Relaxed structures: amorphous Sn53Ge30In17 oxide

A learned potential made each cell by melting and quenching, and DFT then relaxed it at 0 K.

A cell of the glass, with its volume free (Ge10In6O65Sn18), relaxed in r2SCAN+rVV10:
99
Lattice="10.9435 0 0 0 10.9435 0 0 0 10.9435" pbc="T T T"
O 6.299 4.17 0.037
Sn 3.075 7.259 0.197
Ge 5.177 10.124 0.318
O 1.281 1.421 0.555
Sn 1.681 10.473 0.7
O 7.749 2.265 0.878
O 9.526 5.171 0.867
O 8.347 8.643 0.908
O 3.711 2.918 1.105
O 4.878 8.528 1.096
Sn 5.767 2.552 1.241
Ge 9.307 10.051 1.159
O 10.933 9.396 1.29
In 0.518 5.418 1.382
O 2.34 8.701 1.528
O 5.617 0.328 1.57
O 2.483 6.172 1.834
In 6.804 7.518 1.872
O 8.843 0.061 2.507
O 5.485 4.13 2.608
In 3.397 4.481 2.603
O 1.31 4.038 2.838
O 1.502 10.738 2.771
O 10.697 6.883 2.907
O 5.168 6.7 3.077
Sn 0.82 8.629 3.054
Sn 7.035 0.109 3.342
O 6.275 1.919 3.257
O 7.788 6.175 3.266
O 6.459 9.174 3.317
In 4.312 8.545 3.406
O 3.313 2.109 3.715
O 10.755 1.911 3.933
Ge 2.413 0.652 4
O 9.773 4.432 3.974
Ge 9.427 6.129 3.956
Ge 0.326 3.548 4.221
Sn 6.104 5.306 4.185
O 3.731 10.423 4.259
O 2.27 8.108 4.355
O 10.448 9.305 4.402
O 4.133 4.434 4.689
Sn 5.024 2.457 4.778
Sn 10.445 0.303 5.016
O 8.369 0.515 5.051
O 6.636 3.6 5.27
O 5.707 0.582 5.41
O 1.499 0.489 5.453
O 4.836 8.417 5.494
O 9.294 6.697 5.572
O 1.148 3.918 5.717
O 6.584 5.981 6.047
Ge 2.227 7.709 6.135
O 3.314 6.389 6.201
O 7.983 9.002 6.234
Sn 4.285 10.243 6.23
Sn 2.935 4.443 6.401
O 3.901 2.603 6.546
Sn 9.879 8.327 6.531
Sn 6.368 7.881 6.633
Sn 7.308 0.169 6.727
O 9.018 3.236 6.832
O 0.672 7.393 6.795
O 10.502 10.241 6.782
O 2.707 9.2 7.048
Sn 7.186 4 7.191
O 5.902 9.817 7.408
O 6.538 1.95 7.6
O 3.769 0.253 7.995
O 5.305 4.248 8.127
O 0.108 1.573 8.203
Ge 10.06 3.006 8.224
O 8.442 0.272 8.304
O 2.59 4.923 8.28
Sn 4.669 2.23 8.459
O 6.303 7.342 8.52
O 10.728 4.594 8.618
O 9.54 8.647 8.631
Sn 10.345 10.679 8.74
O 7.739 4.979 8.902
Ge 2.925 9.866 8.883
O 2.885 2.399 9.262
Ge 1.284 5.094 9.36
O 3.461 8.314 9.456
O 9.009 2.677 9.618
Sn 5.837 5.634 9.623
O 1.251 10.129 9.559
In 7.803 8.263 9.768
In 7.584 1.062 10.038
O 5.555 1.669 10.191
O 6.568 10.013 10.193
O 1.208 6.558 10.368
O 4.12 5.745 10.543
O 9.482 0.007 10.608
O 3.539 10.635 10.657
O 1.381 4.028 10.832
Sn 8.291 4.093 10.832
Ge 2.417 2.591 10.893
O 7.022 6.691 10.928

A cell of the glass, with its volume free (Ge11In6O67Sn18), relaxed in r2SCAN+rVV10:
102
Lattice="10.9274 0 0 0 10.9274 0 0 0 10.9274" pbc="T T T"
O 4.531 1.263 0.089
O 7.351 5.84 0.187
O 10.849 9.824 0.285
O 2.008 5.215 0.494
Ge 7.884 7.588 0.581
Sn 3.169 10.676 0.85
O 8.076 9.609 1.027
O 1.535 0.913 1.159
O 5.957 3.524 1.229
O 8.864 3.603 1.204
Ge 7.357 4.506 1.263
O 4.756 9.504 1.336
O 4.385 6.548 1.396
O 9.276 6.962 1.614
Ge 5.014 2.038 1.683
O 3.502 3.197 1.661
O 0.363 3.081 1.815
O 9.563 0.916 2.092
Sn 0.138 10.511 2.14
O 6.467 1.048 2.199
Sn 6.488 9.99 2.196
Sn 3.026 5.121 2.298
O 6.851 7.94 2.275
O 2.056 9.558 2.35
O 3.825 0.861 2.527
Sn 2.125 2.088 2.827
O 1.791 6.646 2.825
Sn 9.57 2.732 2.99
O 7.362 5.377 2.988
Sn 5.534 6.747 3.108
O 10.219 9.008 3.121
Ge 9.036 6.264 3.194
Ge 2.232 8.183 3.416
O 9.973 4.854 3.623
O 4.661 5.095 3.632
O 0.898 0.528 3.719
O 2.048 3.949 3.653
O 4.013 8.108 3.795
O 7.887 2.68 4.029
O 6.229 9.98 4.219
O 5.252 2.39 4.608
O 8.93 7.295 4.685
In 6.835 0.982 4.786
O 2.657 1.615 4.806
O 10.607 2.532 4.772
In 6.455 4.03 4.914
O 1.476 9.008 4.853
Sn 10.142 9.063 5.045
In 0.652 4.483 5.1
O 6.158 7.219 5.065
Ge 1.991 10.899 5.075
O 9.233 10.889 5.276
O 1.406 6.309 5.535
Sn 4.9 8.798 5.471
O 3.518 10.292 5.797
Ge 10.356 1.207 5.932
In 3.788 2.686 6.128
O 7.866 4.936 6.236
O 0.81 0.191 6.376
Sn 7.713 6.921 6.381
O 4.936 4.414 6.475
O 6.952 1.641 6.711
O 3.727 7.333 6.694
O 10.668 8.166 6.705
O 1.8 3.333 6.789
O 10.45 4.473 6.943
O 5.593 9.764 7.034
Sn 1.636 7.356 7.13
O 8.265 8.695 7.233
O 9.868 1.892 7.446
Sn 4.668 5.859 7.738
O 4.023 1.442 7.809
Ge 8.948 4.647 7.913
O 6.298 6.927 7.862
O 2.203 9.156 7.884
Sn 3.802 10.401 7.948
O 8.966 6.422 8.022
Ge 0.8 3.928 8.136
Sn 8.073 1.664 8.287
Ge 9.73 8.142 8.346
O 1.773 5.476 8.419
O 7.771 3.605 8.694
In 6.667 8.989 8.694
O 10.239 9.95 8.721
O 0.453 7.599 9
O 3.986 4.197 9.243
O 7.508 10.904 9.249
O 10.265 4.288 9.346
O 4.731 9.5 9.447
O 3.804 6.708 9.451
O 2.466 0.154 9.643
In 3.321 2.19 9.616
O 1.355 2.949 9.621
Sn 1.152 9.462 9.601
Ge 2.766 5.31 9.911
O 8.772 8.288 9.959
O 9.414 1.516 10.115
Sn 9.099 10.443 10.423
O 6.394 8.036 10.567
Sn 10.547 2.976 10.883
Sn 4.436 8.024 10.876
O 2.561 8.804 10.926

A cell of the glass, with its volume free (Ge10In6O67Sn19), relaxed in r2SCAN+rVV10:
102
Lattice="11.0257 0 0 0 11.0257 0 0 0 11.0257" pbc="T T T"
O 10.325 7.35 0.028
O 5.069 0.776 0.109
O 7.531 9.216 0.053
Sn 8.31 4.57 0.324
In 10.192 0.805 0.682
Sn 6.805 10.972 0.835
O 5.222 6.776 1.044
O 0.997 10.709 1.064
O 6.513 4.118 1.318
O 1.444 8.068 1.478
Sn 0.287 6.426 1.612
O 9.679 4.982 1.689
In 6.926 7.995 1.676
O 7.132 1.465 2.026
O 5.892 9.741 2.034
Ge 5.569 5.392 2.156
O 9.918 2.201 2.339
O 3.486 9.978 2.328
O 9.362 10.602 2.4
Ge 1.834 10.318 2.584
O 1.184 4.999 2.845
O 4.149 4.734 2.94
O 6.937 6.208 2.931
O 1.781 0.967 3.228
O 10.33 7.099 3.247
Sn 8.464 1.227 3.454
In 10.228 3.993 3.505
O 7.961 8.553 3.474
Sn 9.912 8.996 3.536
Ge 4.778 9.828 3.563
Ge 2.681 5.396 3.722
O 2.786 7.112 3.753
O 0.907 9.448 3.839
O 5.216 8.124 3.875
O 5.566 0.155 4.305
O 8.22 3.175 4.293
Ge 0.837 1.347 4.604
O 0.831 3.079 4.676
O 10.126 0.98 4.782
Sn 6.849 7.463 4.762
O 3.386 9.807 5
O 8.001 0.017 5.122
Sn 2.192 8.201 5.279
O 2.771 4.871 5.448
O 6.126 5.635 5.393
O 10.359 4.884 5.55
O 9.947 9.19 5.571
O 8.414 6.789 5.807
O 0.77 6.95 5.803
Sn 7.161 3.709 5.904
Ge 10.127 6.621 6.008
O 1.083 0.495 6.076
Ge 9.524 10.815 6.05
O 5.161 3.553 6.239
In 6.232 0.237 6.268
O 6.224 8.77 6.326
O 4.289 1.166 6.47
Sn 1.02 4.094 6.47
Sn 4.538 5.55 6.627
Sn 2.812 10.874 6.678
O 3.587 7.283 6.777
O 7.343 1.974 6.964
O 1.864 9.146 7.071
O 2.288 2.662 7.188
Ge 4.069 2.696 7.413
O 8.236 4.351 7.429
O 10.863 2.748 7.593
O 9.42 0.107 7.763
O 9.949 6.67 7.81
O 3.889 4.394 8.147
O 6.028 6.046 8.127
Ge 6.289 8.789 8.067
O 4.154 10.085 8.056
O 1.241 5.096 8.257
Sn 8.084 6.067 8.437
O 6.789 10.473 8.358
In 8.861 2.416 8.5
O 7.931 8.161 8.529
Sn 3.037 8.275 8.559
O 1.957 0.528 8.665
Ge 0.957 2.034 8.847
O 4.625 1.959 8.959
O 1.12 7.893 9.203
O 5.195 8.246 9.332
Sn 8.582 9.994 9.396
Sn 0.027 6.226 9.474
O 3.359 6.556 9.613
Sn 3.732 0.228 9.7
O 9.468 4.967 9.697
Sn 2.634 4.645 9.791
O 10.522 1.888 9.915
O 2.086 2.763 10.013
O 7.569 3.19 10.075
Sn 5.29 6.316 10.089
O 2.829 9.536 10.264
O 10.352 10.088 10.254
O 7.309 6.134 10.441
O 8.22 0.642 10.537
In 5.639 2.789 10.733
O 4.45 4.491 10.747
Sn 0.868 9.005 10.871
O 1.155 5.391 10.981

A cell of the glass, with its volume free (Ge11In6O67Sn18), relaxed in r2SCAN+rVV10:
102
Lattice="10.8401 0 0 0 10.8401 0 0 0 10.8401" pbc="T T T"
O 9.475 6.428 0.06
Sn 4.855 3.299 0.268
O 5.548 5.259 0.493
O 10.036 0.773 0.617
O 2 1.67 0.843
Sn 8.197 1.902 0.839
O 2.978 7.531 0.854
In 10.648 9.209 1.05
O 5.839 7.618 1.082
O 6.303 2.467 1.406
Sn 9.439 4.977 1.38
Sn 1.896 3.706 1.456
O 0.709 5.258 1.565
O 8.777 8.985 1.62
O 6.102 10.342 1.7
O 1.721 10.086 1.839
O 9.445 3.07 1.874
Ge 5.995 6.133 2
O 3.816 3.719 2.131
Ge 2.486 8.476 2.24
O 7.696 5.705 2.284
O 0.838 7.881 2.501
O 8.067 1.047 2.696
Sn 2.108 0.944 2.822
Sn 5.892 1.094 2.981
O 1.216 2.723 3.092
O 3.961 1.138 3.231
Sn 8.064 9.792 3.232
O 9.81 5.061 3.422
O 3.65 8.541 3.457
O 5.285 5.965 3.589
In 0.718 6.148 3.574
In 9.384 2.775 3.946
O 7.246 7.941 3.851
O 5.984 2.749 4.122
O 9.81 10.34 4.085
In 4.235 4.014 4.156
Sn 8.26 6.203 4.292
O 2.469 5.415 4.453
O 6.69 10.655 4.464
O 10.012 7.292 4.596
O 1.417 0.505 4.678
In 5.278 8.072 4.653
O 7.965 4.312 4.858
O 1.386 8.823 5.295
Ge 0.107 10.089 5.348
O 4.481 10.097 5.401
O 10.749 2.95 5.502
O 8.335 2.013 5.719
Ge 6.852 3.135 5.701
O 3.177 2.954 5.789
O 5.472 4.405 6.037
Sn 1.55 1.865 6.231
O 3.773 7.508 6.173
Sn 2.481 6.071 6.319
Sn 2.956 9.381 6.332
O 8.346 6.627 6.384
Ge 10.038 7.225 6.41
O 6.253 8.595 6.503
O 0.538 6.078 6.588
Sn 6.046 10.648 6.55
O 5.802 1.854 6.672
O 10.116 8.993 6.658
O 0.181 0.315 6.859
O 2.76 0.398 7.166
Sn 9.576 3.032 7.199
Sn 4.517 3.308 7.401
O 7.611 3.626 7.479
O 7.801 10.368 7.547
O 3.176 4.917 7.737
O 0.761 3.037 7.761
In 7.549 7.971 7.941
O 2.165 8.711 8.125
O 9.749 7.458 8.364
Sn 0.333 9.593 8.437
O 5.155 10.706 8.469
O 3.178 2.503 8.638
O 9.379 4.734 8.585
O 9.411 1.786 8.782
Ge 8.523 0.306 8.907
Sn 3.344 0.566 9.129
Sn 1.845 4.082 9.071
Ge 7.414 4.39 9.087
O 6.89 6.147 9.123
O 5.671 3.659 9.183
O 1.11 5.909 9.35
O 1.259 0.445 9.431
Ge 10.224 6.086 9.359
O 4.08 7.108 9.385
O 9.546 9.862 9.509
O 6.454 8.587 9.695
Ge 2.757 8.162 10.035
O 7.392 0.663 10.237
Ge 5.643 6.984 10.237
O 0.948 8.599 10.221
O 3.612 9.743 10.337
O 0.478 3.285 10.47
O 4.546 1.288 10.644
Ge 0.534 1.522 10.644
Sn 5.688 10.301 10.572
O 8.079 3.782 10.65
O 3.049 4.179 10.658
